Relaxed structures: amorphous Si57Al37B6 oxide

A learned potential made each cell by melting and quenching, and DFT then relaxed it at 0 K.

A cell of the glass, with its volume free (Al12B2O63Si21), relaxed in r2SCAN+rVV10:
98
Lattice="10.6877 0 0 0 10.6877 0 0 0 10.6877" pbc="T T T"
Si 2.551 4.757 0.18
O 9.46 5.903 0.179
Al 8.258 7.474 0.23
O 0.643 1.483 0.271
O 4.144 7.395 0.26
O 5.767 4.46 0.446
Si 5.917 2.856 0.468
O 8.964 9.295 0.841
O 2.449 3.38 1.138
B 3.137 7.202 1.175
O 3.311 0.152 1.349
O 2.521 5.994 1.294
Si 1.057 2.582 1.39
O 10.427 3.528 1.451
Si 9.63 4.912 1.531
Al 6.724 5.566 1.466
O 8.123 4.344 1.926
O 7.823 7.01 2.023
O 2.768 8.272 1.952
O 8.475 1.1 2.07
O 6.128 2.567 2.073
Si 8.894 10.257 2.212
Si 3.281 9.699 2.512
O 1.114 1.703 2.738
O 10.32 5.794 2.654
Al 7.975 2.621 2.781
O 10.403 10.117 2.787
O 5.726 5.268 3.051
O 7.835 9.42 3.086
O 4.699 9.615 3.297
Si 7.877 7.861 3.442
Si 0.842 0.307 3.52
Al 5.451 3.454 3.467
O 2.194 10.15 3.628
O 3.894 3.447 4.146
Si 10.415 6.395 4.144
O 9.326 2.698 4.175
O 6.539 7.431 4.243
O 9.273 7.568 4.204
O 6.952 2.987 4.251
O 1.266 6.832 4.32
Si 5.421 6.272 4.362
O 3.889 6.771 4.371
Si 5.016 10.054 4.833
O 1.316 3.211 4.852
O 0.328 0.793 4.989
O 4.592 0.955 4.991
Si 10.673 2.375 5.051
O 6.593 10.097 5.192
Si 2.828 3.489 5.348
O 10.042 5.344 5.283
Si 2.526 6.498 5.273
Al 8.08 2.749 5.597
O 5.662 5.481 5.736
O 2.696 5.004 5.882
O 4.328 9.121 5.925
O 7.94 1.267 6.446
Si 4.726 1.723 6.434
O 3.244 2.427 6.549
O 9.971 2.795 6.493
O 7.84 4.276 6.538
Si 6.978 0.02 6.65
O 5.691 3.023 6.562
O 2.379 7.399 6.592
Al 9.175 5.433 6.742
Si 6.224 4.512 6.908
O 8.444 6.895 7.195
Al 3.778 8.185 7.236
O 5.55 0.607 7.337
O 10.32 8.824 7.308
O 7.682 9.482 7.423
Si 8.822 8.361 7.68
Si 10.229 3.094 8.085
O 10.252 4.781 8.063
Al 1.072 8.638 8.346
O 0.748 2.093 8.434
O 6.055 4.992 8.374
O 4.868 7.466 8.47
O 2.822 8.979 8.55
O 8.943 2.901 9.01
O 0.694 7.307 9.328
O 8.769 8.326 9.369
O 0.468 10.17 9.384
O 2.762 0.835 9.521
Si 1.179 0.978 9.538
Al 0.068 5.775 9.538
O 8.628 0.623 9.557
Al 5.239 5.925 9.621
B 8.254 1.897 9.661
Al 4.198 8.583 9.673
O 3.696 5.02 9.805
Al 9.454 9.895 9.935
O 1.123 4.599 10.137
O 4.909 10.072 10.141
O 7.208 2.312 10.407
Si 3.962 0.588 10.595
O 4.658 2.03 10.645
O 6.709 6.634 10.622
